Relaxed point defects in MgBeSe2 (I-42d)

Each is one defect in a periodic cell, named by the atoms that it adds and removes. Nearby atoms may have rearranged, and its site needn't be the most stable one. Unless it was free, the lattice is the bulk crystal's, which may come from another functional.

Li in place of one Be atom (Be11LiMg12Se24, charge +1), relaxed in r2SCAN:
48
Lattice="2.8222 -8.4665 -5.3575 2.8222 8.4665 -5.3575 8.4665 -2.8222 5.3575" pbc="T T T"
Mg 5.669 -2.877 -8.045
Se 7.245 -1.329 -6.883
Se 4.177 -4.494 -6.715
Se 3.892 0.902 -6.496
Li 6.2 0.263 -5.548
Be 5.547 -5.675 -5.381
Mg 2.833 8.402 -5.363
Mg 8.498 -2.77 -5.293
Be 11.32 -0.014 -5.338
Mg 8.571 2.777 -5.228
Mg 2.75 2.885 -5.21
Se 4.158 -0.78 -4.731
Se 6.69 -4.185 -4.087
Se 4.51 -7.134 -4.01
Se 12.443 -4.251 -3.969
Se 10.163 -1.371 -3.952
Se 4.551 4.216 -4.038
Se 6.965 1.565 -3.767
Mg 8.322 -5.739 -2.814
Be 5.756 -8.58 -2.73
Mg 2.92 -5.683 -2.713
Be 11.113 -2.97 -2.719
Mg 2.751 0.148 -2.722
Mg 8.549 0.045 -2.585
Be 5.707 2.921 -2.588
Mg 8.48 5.63 -2.638
Be 5.912 -3.217 -2.349
Se 9.634 -4.048 -1.461
Se 1.53 -1.654 -1.369
Se 7.036 -1.667 -1.371
Se 9.879 -9.643 -1.289
Se 7.059 -7.353 -1.318
Se 4.262 -4.067 -1.281
Se 4.206 1.727 -1.347
Se 9.949 1.721 -1.265
Se 7.077 4.039 -1.222
Mg 11.132 -5.639 -0.174
Mg 5.638 0.037 -0.08
Be 2.868 -2.809 0.029
Be 8.42 -2.833 0.008
Be 8.476 2.838 0.036
Se 4.101 -1.434 1.268
Se 9.499 -1.368 1.333
Se 7.279 1.403 1.307
Se 9.67 -7.089 1.405
Se 7.371 -4.227 1.401
Be 8.534 -5.634 2.728
Be 8.373 0.004 2.692

Li in place of one Be atom (Be11LiMg12Se24, charge +3, atomic moments summing to 1.3 μB), relaxed in r2SCAN:
48
Lattice="2.8222 -8.4665 -5.3575 2.8222 8.4665 -5.3575 8.4665 -2.8222 5.3575" pbc="T T T"
Mg 5.537 -2.966 -8.129
Se 7.327 -1.532 -7.009
Se 4.01 1.04 -6.658
Se 4.186 -4.498 -6.631
Li 6.61 0.659 -6.142
Be 5.561 -5.679 -5.313
Be 11.289 -0.016 -5.331
Be 5.628 5.616 -5.345
Mg 8.532 -2.906 -5.232
Mg 8.557 2.825 -5.14
Se 4.523 -0.496 -4.875
Se 4.493 4.166 -4.06
Se 4.463 -7.137 -3.98
Se 12.417 -4.261 -4.028
Se 6.711 -4.224 -3.996
Se 10.143 -1.405 -3.961
Se 6.852 1.441 -3.731
Mg 2.855 -5.59 -2.808
Mg 2.797 0.149 -2.755
Be 5.739 -8.477 -2.736
Mg 8.376 -5.719 -2.66
Be 11.151 -2.969 -2.745
Be 5.568 2.872 -2.572
Mg 8.49 5.633 -2.573
Mg 8.507 -0.1 -2.525
Be 5.893 -3.264 -2.27
Se 9.742 -3.986 -1.355
Se 1.544 -1.663 -1.405
Se 9.868 -9.617 -1.27
Se 6.975 -7.345 -1.254
Se 6.96 -1.7 -1.262
Se 4.177 1.685 -1.286
Se 9.871 1.711 -1.336
Se 7.058 3.947 -1.294
Se 4.221 -4.128 -1.24
Mg 11.209 -5.611 -0.101
Mg 5.599 0.045 0.043
Mg 11.177 0.053 0.048
Be 8.43 2.784 0.031
Mg 11.298 5.569 -0.049
Be 8.431 -2.808 0.067
Se 9.534 -1.351 1.35
Se 9.61 -7.036 1.359
Se 7.361 -4.193 1.441
Se 4 -1.509 1.353
Se 7.267 1.41 1.38
Be 8.509 -5.623 2.722
Be 8.385 0.016 2.737

Li in place of one Be atom (Be11LiMg12Se24, charge +2, atomic moments summing to 0.6 μB), relaxed in r2SCAN:
48
Lattice="2.8222 -8.4665 -5.3575 2.8222 8.4665 -5.3575 8.4665 -2.8222 5.3575" pbc="T T T"
Mg 5.58 -2.921 -8.096
Se 7.298 -1.456 -6.976
Se 4.169 -4.506 -6.689
Se 3.948 0.935 -6.548
Li 6.36 0.31 -5.677
Be 5.551 -5.673 -5.369
Be 11.3 -0.006 -5.334
Mg 8.507 -2.823 -5.245
Mg 8.556 2.804 -5.201
Se 4.267 -0.74 -4.8
Se 6.69 -4.203 -4.052
Se 4.489 -7.125 -4.014
Se 12.426 -4.237 -3.997
Se 4.543 4.21 -4.037
Se 10.145 -1.371 -3.95
Se 6.947 1.54 -3.745
Mg 8.344 -5.732 -2.767
Be 5.735 -8.5 -2.737
Mg 2.888 -5.666 -2.729
Be 11.119 -2.953 -2.724
Mg 2.797 0.132 -2.748
Be 5.665 2.912 -2.583
Mg 8.484 5.638 -2.626
Mg 8.533 0.016 -2.54
Be 5.903 -3.227 -2.319
Se 9.659 -4.017 -1.432
Se 1.536 -1.649 -1.39
Se 9.866 -9.627 -1.288
Se 7.026 -7.341 -1.3
Se 4.238 -4.078 -1.272
Se 7.007 -1.68 -1.319
Se 4.202 1.719 -1.338
Se 9.939 1.724 -1.268
Se 7.073 4.019 -1.247
Mg 11.158 -5.623 -0.156
Be 2.839 -2.808 0.017
Be 8.424 -2.828 0.043
Mg 5.627 0.061 -0.038
Be 8.46 2.829 0.039
Mg 11.296 5.583 -0.036
Mg 11.219 0.051 0.12
Se 4.06 -1.448 1.293
Se 9.525 -1.373 1.338
Se 7.287 1.403 1.331
Se 9.653 -7.073 1.385
Se 7.37 -4.22 1.419
Be 8.528 -5.634 2.728
Be 8.381 -0.004 2.705

Li in place of one Be atom (Be23LiMg24Se48, charge -1), relaxed in r2SCAN:
96
Lattice="-8.4665 -8.4665 -5.3575 8.4665 -8.4665 -5.3575 5.6443 -5.6443 10.715" pbc="T T T"
Se 1.678 -15.532 -9.38
Mg -0.031 -14.125 -8.058
Se 1.521 -18.172 -6.815
Se -4.246 -12.451 -6.723
Se 1.4 -12.464 -6.704
Be -0.013 -11.319 -5.356
Be 5.647 -11.288 -5.351
Mg 2.79 -8.524 -5.352
Mg 2.819 -14.119 -5.333
Mg 8.458 -8.466 -5.34
Se -4.441 -9.89 -4.089
Se 4.434 -7.063 -4.082
Se 4.468 -18.338 -4.001
Se -1.164 -12.71 -4.009
Se 4.495 -12.691 -4.014
Se 1.134 -9.917 -3.999
Se 6.784 -9.876 -4.021
Se -1.169 -7.073 -4.002
Se 1.228 -15.408 -3.897
Mg 2.81 -16.9 -2.652
Be 5.646 -14.095 -2.664
Mg -2.829 -11.295 -2.686
Mg 2.819 -11.305 -2.655
Mg 8.491 -11.286 -2.702
Be -5.606 -8.526 -2.721
Be -0.011 -8.489 -2.669
Be 5.601 -8.416 -2.715
Mg -2.84 -5.656 -2.672
Mg 2.813 -5.661 -2.695
Be 0.044 -14.073 -2.633
Se 6.943 -7.239 -1.454
Se 4.226 -20.911 -1.334
Se -1.413 -15.254 -1.328
Se 4.247 -15.241 -1.308
Se 1.4 -12.904 -1.26
Se 7.062 -12.94 -1.342
Se -1.429 -9.626 -1.323
Se 4.225 -9.619 -1.346
Se -4.241 -7.322 -1.342
Se 1.406 -7.329 -1.343
Se -1.419 -3.987 -1.342
Mg 5.642 -16.926 0
Be 2.814 -14.099 0.025
Be 8.468 -14.095 0.003
Mg 5.636 -11.283 0.02
Be -2.845 -8.466 0.009
Be 2.833 -8.468 0.004
Li 8.466 -8.47 0.004
Mg -0.005 -5.659 -0.011
Mg 5.643 -5.649 -0.024
Be 2.827 -2.833 -0.026
Mg -0.019 -11.258 0.053
Se 3.962 -18.334 1.305
Se 1.652 -15.528 1.339
Se 7.319 -15.524 1.335
Se -1.677 -7.053 1.346
Se 3.988 -7.063 1.348
Se 1.676 -4.258 1.304
Se -1.689 -12.698 1.353
Se 3.963 -12.699 1.359
Se 9.609 -12.701 1.357
Se 1.669 -9.855 1.365
Se 7.221 -9.987 1.457
Be 2.815 -16.945 2.662
Be 8.451 -16.948 2.683
Mg -0.014 -14.116 2.677
Mg 5.643 -14.117 2.667
Mg 11.273 -14.108 2.69
Be -2.842 -11.282 2.684
Be 2.817 -11.283 2.695
Be 8.396 -11.329 2.719
Mg -0.007 -8.451 2.692
Mg 5.644 -8.492 2.707
Be 2.829 -5.648 2.668
Se 4.243 -15.8 3.993
Se 9.87 -15.799 4.014
Se 1.399 -12.445 4.013
Se -1.416 -10.132 4.018
Se 9.858 -10.144 4.008
Se 1.411 -6.788 4.02
Se 4.235 -4.499 4.02
Se 7.024 -12.5 4.075
Se 4.203 -10.14 4.061
Mg 2.848 -14.113 5.313
Be 11.26 -11.283 5.34
Mg 8.456 -8.475 5.342
Mg 2.809 -2.826 5.345
Be -0.014 -11.3 5.359
Be 5.625 -11.305 5.378
Mg 2.803 -8.459 5.374
Be 5.641 -5.651 5.357
Se 1.142 -9.886 6.698
Se 6.786 -9.88 6.699
Se 4.477 -7.052 6.706
Be 5.633 -8.469 8.038
Se 7.04 -7.313 9.376

Ag in place of one Mg atom (AgBe12Mg11Se24, charge -1), loosely relaxed in r2SCAN:
48
Lattice="2.8222 -8.4665 -5.3575 2.8222 8.4665 -5.3575 8.4665 -2.8222 5.3575" pbc="T T T"
Ag 5.645 -0.001 -10.709
Mg 5.629 -2.784 -8.082
Se 4.252 -4.473 -6.703
Se 7.052 -1.14 -6.71
Se 4.226 1.153 -6.706
Be 5.657 -5.638 -5.35
Mg 2.83 -2.823 -5.359
Mg 8.475 -2.8 -5.38
Be 5.636 -0.001 -5.368
Se 4.57 -7.014 -3.993
Se 12.363 -4.272 -3.983
Se 6.822 -4.2 -4.026
Se 4.482 -1.395 -4.011
Se 10.132 -1.404 -4.024
Se 6.799 1.411 -4.024
Se 4.483 4.223 -4.023
Be 5.657 -8.448 -2.699
Mg 2.837 -5.689 -2.731
Mg 8.461 -5.638 -2.682
Be 5.64 -2.82 -2.685
Be 11.271 -2.847 -2.686
Mg 8.466 0 -2.681
Be 5.64 2.821 -2.685
Mg 2.776 -0.007 -2.641
Se 9.842 -9.554 -1.381
Se 4.241 -4.002 -1.362
Se 1.451 -1.74 -1.378
Se 7.05 3.984 -1.354
Se 7.053 -7.293 -1.336
Se 9.856 -3.977 -1.318
Se 7.047 -1.66 -1.337
Se 4.238 1.667 -1.346
Se 9.865 1.666 -1.337
Be 8.475 -8.459 -0.031
Mg 5.644 -5.638 -0.004
Be 2.82 -2.849 -0.034
Be 8.451 -2.823 0.013
Mg 5.617 -0.014 0.013
Mg 11.282 -0.005 -0.006
Be 8.443 2.829 0.011
Se 9.629 -7.068 1.326
Se 7.316 -4.246 1.346
Se 3.973 -1.444 1.341
Se 9.608 -1.402 1.342
Se 7.283 1.408 1.325
Be 8.494 -5.662 2.685
Mg 5.683 -2.808 2.706
Be 8.444 0.016 2.688

Ag in place of one Mg atom (AgBe12Mg11Se24, charge +1), loosely relaxed in r2SCAN:
48
Lattice="2.8222 -8.4665 -5.3575 2.8222 8.4665 -5.3575 8.4665 -2.8222 5.3575" pbc="T T T"
Mg 5.679 -2.788 -8.131
Se 4.228 1.149 -6.752
Se 4.269 -4.418 -6.727
Se 7.028 -1.128 -6.747
Be 5.712 -5.577 -5.424
Mg 2.828 -2.783 -5.368
Mg 8.446 -2.799 -5.417
Be 5.616 0.002 -5.383
Ag 14.1 -2.815 -5.35
Be 11.216 0.096 -5.325
Mg 8.46 2.836 -5.338
Be 5.698 5.557 -5.297
Se 4.568 -6.991 -4.118
Se 12.348 -4.287 -4.105
Se 10.1 -1.387 -4.057
Se 6.801 -4.192 -4.031
Se 4.469 -1.387 -3.996
Se 6.793 1.394 -4.046
Se 4.497 4.174 -4.014
Be 5.657 -8.499 -2.716
Mg 2.804 -5.658 -2.737
Mg 8.463 -5.616 -2.708
Be 5.63 -2.806 -2.68
Be 11.264 -2.778 -2.74
Mg 8.426 -0.022 -2.691
Be 5.654 2.776 -2.696
Mg 2.805 0.003 -2.61
Be 11.249 2.822 -2.614
Mg 8.511 5.623 -2.592
Se 7.022 -7.27 -1.388
Se 4.23 -4.002 -1.374
Se 9.882 -3.961 -1.374
Se 7.051 -1.683 -1.327
Se 9.856 1.615 -1.334
Se 4.262 1.661 -1.329
Se 7.033 3.945 -1.343
Se 9.845 -9.513 -1.249
Se 1.458 -1.748 -1.229
Be 8.469 -2.819 0.012
Mg 5.642 -0.032 0.013
Mg 11.288 -0.049 -0.002
Be 8.418 2.748 -0.05
Se 9.615 -7 1.352
Se 7.328 -4.231 1.373
Se 4.014 -1.46 1.379
Se 9.619 -1.431 1.382
Se 7.298 1.366 1.378
Be 8.532 0.012 2.721

Ag in place of one Mg atom (AgBe12Mg11Se24, atomic moments summing to 0.7 μB), loosely relaxed in r2SCAN:
48
Lattice="2.8222 -8.4665 -5.3575 2.8222 8.4665 -5.3575 8.4665 -2.8222 5.3575" pbc="T T T"
Ag 5.64 0.003 -10.708
Mg 5.654 -2.786 -8.11
Se 4.26 -4.444 -6.716
Se 7.036 -1.133 -6.731
Se 4.228 1.151 -6.733
Be 5.689 -5.598 -5.388
Mg 2.829 -2.806 -5.36
Mg 8.46 -2.798 -5.4
Be 5.624 0.002 -5.375
Mg 8.467 2.832 -5.345
Be 5.677 5.582 -5.344
Se 4.571 -7.004 -4.064
Se 12.351 -4.277 -4.056
Se 6.817 -4.193 -4.03
Se 4.475 -1.393 -4.003
Se 10.115 -1.394 -4.038
Se 6.797 1.403 -4.036
Se 4.49 4.199 -4.022
Be 5.653 -8.475 -2.714
Mg 2.822 -5.674 -2.735
Mg 8.461 -5.625 -2.693
Be 5.637 -2.817 -2.683
Be 11.267 -2.815 -2.714
Mg 8.445 -0.009 -2.683
Be 5.646 2.8 -2.692
Mg 2.793 -0.002 -2.626
Be 11.284 2.813 -2.64
Mg 8.506 5.639 -2.62
Se 7.034 -7.282 -1.365
Se 4.24 -4.009 -1.367
Se 9.843 -9.533 -1.304
Se 9.873 -3.971 -1.346
Se 1.454 -1.744 -1.296
Se 7.048 -1.672 -1.332
Se 9.863 1.641 -1.333
Se 4.247 1.667 -1.339
Se 7.04 3.965 -1.349
Be 8.428 -8.412 0.006
Be 8.462 -2.823 0.009
Mg 5.631 -0.018 0.007
Mg 11.284 -0.029 -0.003
Be 8.423 2.78 -0.023
Se 9.62 -7.035 1.344
Se 7.324 -4.234 1.362
Se 3.997 -1.45 1.356
Se 9.612 -1.418 1.365
Se 7.29 1.386 1.357
Be 8.486 0.014 2.709

Sb in place of one Se atom (Be12Mg12SbSe23, charge +1), relaxed in r2SCAN:
48
Lattice="2.8222 -8.4665 -5.3575 2.8222 8.4665 -5.3575 8.4665 -2.8222 5.3575" pbc="T T T"
Mg 5.646 -2.824 -8.043
Mg 5.586 2.845 -7.822
Be 8.466 -0.017 -7.597
Se 4.241 -4.492 -6.688
Se 4.229 1.094 -6.652
Se 7.027 -1.242 -6.55
Be 5.827 -5.582 -5.492
Mg 8.523 -2.867 -5.281
Mg 2.844 -2.826 -5.328
Be 11.329 -0.057 -5.295
Be 5.626 -0.026 -5.283
Sb 4.737 -7.364 -4.252
Se 4.496 4.277 -4.074
Se 12.397 -4.283 -4.004
Se 6.823 -4.231 -3.986
Se 4.478 -1.415 -3.966
Se 10.165 -1.434 -3.97
Se 6.831 1.414 -4.047
Be 5.715 2.878 -2.788
Mg 8.47 -5.65 -2.652
Be 11.279 -2.865 -2.653
Be 5.654 -2.808 -2.671
Mg 2.807 0.045 -2.686
Mg 8.462 -0.016 -2.681
Be 11.259 2.753 -2.737
Se 1.367 -1.714 -1.487
Se 4.326 1.754 -1.496
Se 9.824 -9.601 -1.414
Se 9.863 1.657 -1.358
Se 7.079 4.04 -1.408
Se 9.875 -3.993 -1.302
Se 4.252 -3.929 -1.285
Se 7.038 -1.658 -1.31
Se 7.127 -7.3 -1.205
Mg 11.102 5.479 -0.181
Be 2.691 -2.782 -0.091
Mg 5.661 0.113 -0.09
Mg 5.657 -5.625 0.023
Be 8.472 -2.816 0
Mg 11.272 -0.002 -0.004
Be 8.451 2.822 -0.032
Se 3.665 -1.061 1.2
Se 7.306 -4.217 1.332
Se 9.604 -1.392 1.334
Se 7.297 1.434 1.325
Se 9.679 -7.123 1.358
Mg 5.627 -2.777 2.612
Be 8.474 0.021 2.655

Sb in place of one Se atom (Be12Mg12SbSe23, charge +3), loosely relaxed in r2SCAN:
48
Lattice="2.8222 -8.4665 -5.3575 2.8222 8.4665 -5.3575 8.4665 -2.8222 5.3575" pbc="T T T"
Mg 5.73 -2.742 -8.031
Mg 5.462 2.854 -7.96
Be 8.737 -0.336 -7.709
Se 4.265 -4.406 -6.652
Se 7.075 -1.109 -6.619
Se 4.216 1.205 -6.499
Be 5.991 -5.218 -5.659
Mg 2.88 -2.706 -5.266
Be 11.225 -0.018 -5.316
Mg 8.504 2.768 -5.317
Mg 8.507 -2.779 -5.226
Be 5.676 0.07 -5.221
Mg 2.855 2.876 -5.184
Sb 3.098 -7.653 -4.672
Se 4.571 4.301 -3.953
Se 6.826 -4.233 -3.947
Se 12.577 -3.955 -3.946
Se 4.581 -1.374 -3.937
Se 10.135 -1.345 -3.911
Se 6.866 1.446 -3.923
Be 5.734 2.881 -2.662
Mg 8.547 -5.598 -2.632
Be 5.658 -2.799 -2.608
Mg 2.874 0.035 -2.647
Mg 8.46 0.019 -2.558
Be 11.263 -2.667 -2.504
Se 1.592 -1.888 -1.568
Se 7.103 -7.31 -1.361
Se 9.876 -9.638 -1.276
Se 4.299 -4.076 -1.341
Se 9.894 -3.925 -1.266
Se 9.963 1.727 -1.275
Se 4.298 1.751 -1.336
Se 7.143 4.091 -1.296
Se 7.05 -1.651 -1.233
Mg 10.544 4.567 -1.216
Be 2.85 -2.912 -0.064
Mg 5.735 0.137 0.026
Be 8.479 2.834 -0.024
Be 8.495 -2.764 0.06
Se 9.634 -7.087 1.189
Se 3.881 -1.241 1.209
Se 7.34 -4.214 1.433
Se 9.632 -1.389 1.425
Se 7.429 1.501 1.408
Mg 5.445 -2.777 2.413
Be 8.598 -5.823 2.556
Be 8.57 0.032 2.71

Sb in place of one Se atom (Be12Mg12SbSe23, charge +2, atomic moments summing to 0.5 μB), loosely relaxed in r2SCAN:
48
Lattice="2.8222 -8.4665 -5.3575 2.8222 8.4665 -5.3575 8.4665 -2.8222 5.3575" pbc="T T T"
Sb 6.609 1.239 -8.614
Mg 5.654 -2.873 -8.166
Be 8.551 -0.124 -7.624
Mg 5.198 3.525 -7.288
Se 4.443 1.002 -6.89
Se 4.228 -4.505 -6.755
Se 7.062 -1.384 -6.575
Be 5.93 -5.294 -5.726
Mg 2.848 -2.843 -5.359
Be 5.707 -0.121 -5.306
Be 11.37 -0.056 -5.305
Mg 8.559 -3.003 -5.248
Se 4.515 4.168 -4.191
Se 12.373 -4.369 -4.088
Se 6.813 1.372 -4.087
Se 6.741 -4.348 -3.961
Se 10.198 -1.479 -4.024
Se 4.473 -1.421 -4.011
Be 11.27 -2.962 -2.774
Mg 8.507 -0.022 -2.77
Be 5.674 2.778 -2.782
Mg 8.494 -5.75 -2.657
Be 5.67 -2.76 -2.69
Mg 2.795 -0.01 -2.701
Se 9.857 -9.597 -1.418
Se 9.893 -4.016 -1.359
Se 7.104 -1.637 -1.395
Se 9.886 1.646 -1.422
Se 4.243 1.668 -1.415
Se 7.051 3.94 -1.441
Se 1.389 -1.635 -1.34
Se 7.123 -7.326 -1.18
Se 4.371 -3.746 -1.159
Be 8.455 -2.849 -0.065
Be 8.419 2.736 -0.095
Mg 11.079 5.573 -0.106
Mg 5.66 -5.627 0.018
Mg 5.643 -0.013 -0.039
Mg 11.166 -0.024 -0.02
Be 2.821 -2.652 0.059
Se 7.301 -4.181 1.327
Se 9.622 -1.465 1.286
Se 7.302 1.364 1.285
Se 9.638 -7.027 1.366
Se 3.859 -1.214 1.401
Be 8.431 -5.589 2.629
Mg 5.578 -2.767 2.609
Be 8.462 -0.042 2.594

Sb in place of one Se atom (Be24Mg24SbSe47, charge -1), relaxed in r2SCAN:
96
Lattice="-8.4665 -8.4665 -5.3575 8.4665 -8.4665 -5.3575 5.6443 -5.6443 10.715" pbc="T T T"
Sb 1.693 -15.519 -9.387
Mg -0.06 -14.078 -8.009
Se -4.218 -12.442 -6.71
Se 1.398 -12.385 -6.692
Se 1.434 -18.134 -6.63
Mg 2.799 -14.137 -5.446
Be -5.631 -11.298 -5.361
Be 5.627 -11.308 -5.357
Be 0.011 -11.247 -5.359
Mg -2.819 -14.099 -5.348
Se 4.512 -18.333 -4.02
Se 1.167 -15.522 -4.034
Se -1.124 -12.695 -4.029
Se 4.464 -12.735 -4.047
Se -4.44 -9.943 -4.008
Se 6.764 -9.909 -4.02
Se 1.16 -9.848 -4.008
Se -1.154 -7.046 -4.021
Se 4.504 -7.05 -4.03
Mg 2.836 -16.927 -2.694
Be 0.026 -14.108 -2.696
Be 5.642 -14.108 -2.687
Mg -2.774 -11.303 -2.66
Mg 2.826 -11.297 -2.706
Mg 8.492 -11.251 -2.689
Be 5.652 -8.467 -2.681
Be 0.006 -8.448 -2.672
Mg -2.854 -5.649 -2.697
Mg 2.841 -5.636 -2.696
Be -5.59 -8.531 -2.622
Se 4.2 -20.886 -1.391
Se -1.391 -15.253 -1.352
Se 1.429 -12.958 -1.351
Se 7.068 -12.944 -1.373
Se 4.224 -9.62 -1.361
Se -1.423 -3.982 -1.359
Se 4.245 -15.274 -1.339
Se -1.371 -9.625 -1.321
Se -4.166 -7.353 -1.301
Se 1.421 -7.283 -1.347
Se 7.026 -7.327 -1.302
Be 2.823 -19.74 -0.02
Mg 5.664 -16.963 -0.013
Mg 0.009 -16.912 0.008
Be -2.797 -14.108 0.003
Be 2.835 -14.111 -0.007
Be 8.459 -14.104 -0.017
Mg 0.037 -11.294 0.013
Mg 5.667 -11.276 -0.042
Mg 11.306 -11.315 0.046
Be -2.772 -8.458 0.025
Be 2.833 -8.45 -0.019
Be 8.473 -8.479 0.001
Mg 0.004 -5.615 -0.013
Se 3.945 -18.308 1.322
Se 7.306 -15.513 1.318
Se -1.65 -12.695 1.338
Se 4.018 -12.691 1.296
Se 9.605 -12.718 1.346
Se 1.705 -9.861 1.319
Se 7.314 -9.889 1.338
Se -1.636 -7.03 1.345
Se 3.979 -7.044 1.34
Se 1.675 -4.227 1.342
Se 1.651 -15.479 1.351
Be 2.88 -11.279 2.635
Mg 0.041 -8.435 2.65
Be 2.813 -16.907 2.66
Be 8.47 -16.913 2.666
Mg 5.642 -14.117 2.665
Mg 11.286 -14.119 2.664
Be -2.81 -11.276 2.669
Be 8.466 -11.291 2.679
Mg 5.668 -8.449 2.659
Be 2.835 -5.626 2.681
Mg -0.015 -14.079 2.75
Se -1.384 -10.083 3.941
Se 4.221 -15.756 4.016
Se 9.88 -15.771 4.019
Se 7.058 -12.456 4.009
Se 1.486 -12.392 3.96
Se 4.27 -10.117 3.993
Se 9.868 -10.113 4.007
Se 1.431 -6.775 4.014
Se 4.253 -4.487 4.032
Mg 14.049 -14.137 5.315
Be 5.649 -11.296 5.339
Be 0.058 -11.213 5.286
Mg 2.869 -8.436 5.334
Mg 2.796 -14.093 5.366
Mg 8.478 -14.105 5.355
Se 6.807 -9.894 6.67
Se 1.203 -9.802 6.677
Se 4.521 -7.048 6.698
Be 5.66 -8.493 8.022
Se 7.05 -7.359 9.357

Sb in place of one Se atom (Be24Mg24SbSe47, atomic moments summing to 0.5 μB), relaxed in r2SCAN:
96
Lattice="-8.4665 -8.4665 -5.3575 8.4665 -8.4665 -5.3575 5.6443 -5.6443 10.715" pbc="T T T"
Mg -0.202 -14.1 -8.029
Se 1.393 -12.49 -6.759
Se -4.24 -12.431 -6.708
Se 1.436 -18.139 -6.62
Mg 2.8 -14.139 -5.379
Be -0.002 -11.303 -5.387
Be 5.613 -11.316 -5.35
Mg -2.82 -8.471 -5.355
Mg 2.814 -8.472 -5.356
Be -5.636 -11.286 -5.339
Se 4.508 -18.334 -4.012
Se 1.155 -15.537 -4.008
Se -1.14 -12.714 -4.035
Se 4.461 -12.728 -4.027
Se -4.431 -9.931 -3.998
Se 1.148 -9.895 -4.037
Se 6.739 -9.925 -3.976
Sb -6.672 -7.061 -4.017
Se -1.151 -7.055 -4.019
Se 4.484 -7.056 -4.027
Mg 2.831 -16.936 -2.676
Be 0.006 -14.116 -2.684
Be 5.643 -14.112 -2.681
Mg -2.771 -11.313 -2.652
Mg 2.811 -11.299 -2.691
Mg 8.492 -11.279 -2.667
Be 0.005 -8.472 -2.685
Be 5.608 -8.476 -2.664
Mg -2.824 -5.643 -2.686
Mg 2.825 -5.634 -2.69
Be -5.537 -8.568 -2.543
Se 4.18 -20.871 -1.393
Se 7.058 -12.955 -1.355
Se 1.416 -7.303 -1.357
Se -1.412 -15.257 -1.348
Se 4.238 -15.269 -1.341
Se 1.412 -12.963 -1.347
Se -1.378 -9.625 -1.325
Se 4.204 -9.627 -1.343
Se -4.167 -7.33 -1.279
Se 7.004 -7.348 -1.288
Se -1.415 -3.967 -1.336
Mg -0.008 -16.916 0.001
Mg 5.664 -16.941 -0.022
Be -2.811 -14.105 0.003
Be 2.826 -14.11 -0.01
Be 8.458 -14.108 -0.009
Mg 0.028 -11.288 0.008
Mg 5.653 -11.282 -0.031
Be -2.77 -8.465 0.037
Be 2.816 -8.456 -0.008
Be 8.476 -8.487 0.023
Mg 0.009 -5.628 -0.015
Mg 5.614 -5.633 0.016
Mg 11.307 -11.325 0.058
Se 3.916 -18.296 1.282
Se 1.644 -15.491 1.339
Se 7.308 -15.522 1.328
Se -1.659 -12.689 1.329
Se 4.005 -12.703 1.306
Se 1.692 -9.87 1.327
Se 7.3 -9.886 1.338
Se -1.64 -7.032 1.345
Se 3.964 -7.049 1.346
Se 1.673 -4.227 1.339
Se 9.594 -12.715 1.351
Be 8.466 -16.936 2.65
Be 2.876 -11.281 2.634
Be 2.794 -16.904 2.662
Mg -0.012 -14.083 2.698
Mg 5.647 -14.112 2.673
Mg 11.254 -14.132 2.67
Be -2.806 -11.274 2.661
Be 8.443 -11.293 2.68
Mg 5.65 -8.454 2.663
Mg 0.037 -8.435 2.653
Be 2.826 -5.628 2.685
Se 4.23 -15.782 3.999
Se 9.855 -15.795 4.026
Se 1.483 -12.424 3.955
Se 7.048 -12.444 4.028
Se -1.385 -10.092 3.952
Se 4.262 -10.126 4.002
Se 9.844 -10.118 4
Se 1.423 -6.778 4.02
Se 4.243 -4.49 4.03
Be 0.111 -11.189 5.235
Mg 13.914 -14.117 5.343
Be 11.245 -11.275 5.329
Mg 2.876 -8.433 5.329
Be 5.647 -11.278 5.364
Se 6.798 -9.857 6.709
Se 1.211 -9.822 6.67
Se 4.51 -7.036 6.713
Be 5.653 -8.445 8.062
Se 7.046 -7.264 9.432

N in place of one Se atom (Be12Mg12NSe23, charge -1), loosely relaxed in r2SCAN:
48
Lattice="2.8222 -8.4665 -5.3575 2.8222 8.4665 -5.3575 8.4665 -2.8222 5.3575" pbc="T T T"
Mg 5.585 -2.854 -7.965
Se 7.025 -1.076 -6.787
Se 4.302 1.216 -6.799
Se 4.222 -4.58 -6.595
Mg 8.365 -2.8 -5.396
Be 5.621 -0.001 -5.413
Mg 2.872 2.828 -5.406
Mg 3.175 -8.243 -5.112
Be 5.351 -6.042 -4.99
Se 10.107 -1.416 -4.064
N 4.506 -7.064 -4.026
Se 6.734 -4.294 -4.021
Se 12.523 -4.178 -4.05
Se 4.486 -1.419 -4.04
Se 6.768 1.415 -4.013
Se 4.467 4.237 -3.983
Be 5.358 -8.082 -3.061
Mg 3.175 -5.87 -2.954
Mg 8.467 -5.609 -2.681
Be 5.65 -2.855 -2.683
Be 11.327 -2.807 -2.716
Mg 2.841 -0.013 -2.678
Mg 8.459 0.002 -2.698
Mg 8.443 5.688 -2.655
Be 5.588 2.798 -2.628
Se 7.003 -7.261 -1.413
Se 4.213 -4.024 -1.386
Se 9.928 -9.66 -1.273
Se 9.913 -3.961 -1.346
Se 7.06 -1.668 -1.339
Se 1.407 -1.627 -1.297
Se 4.173 1.627 -1.256
Se 9.874 1.671 -1.344
Se 7.027 3.991 -1.323
Be 8.449 -8.442 -0.048
Mg 11.268 -5.677 0
Mg 5.651 -5.631 0.007
Be 2.826 -2.833 -0.018
Be 8.489 -2.812 -0.004
Mg 5.65 -0.006 0.012
Be 8.495 2.863 0.007
Se 3.925 -1.369 1.32
Se 9.652 -1.393 1.328
Se 9.654 -7.105 1.369
Se 7.325 -4.215 1.353
Se 7.343 1.428 1.353
Be 8.492 -5.641 2.698
Be 8.469 -0.001 2.722
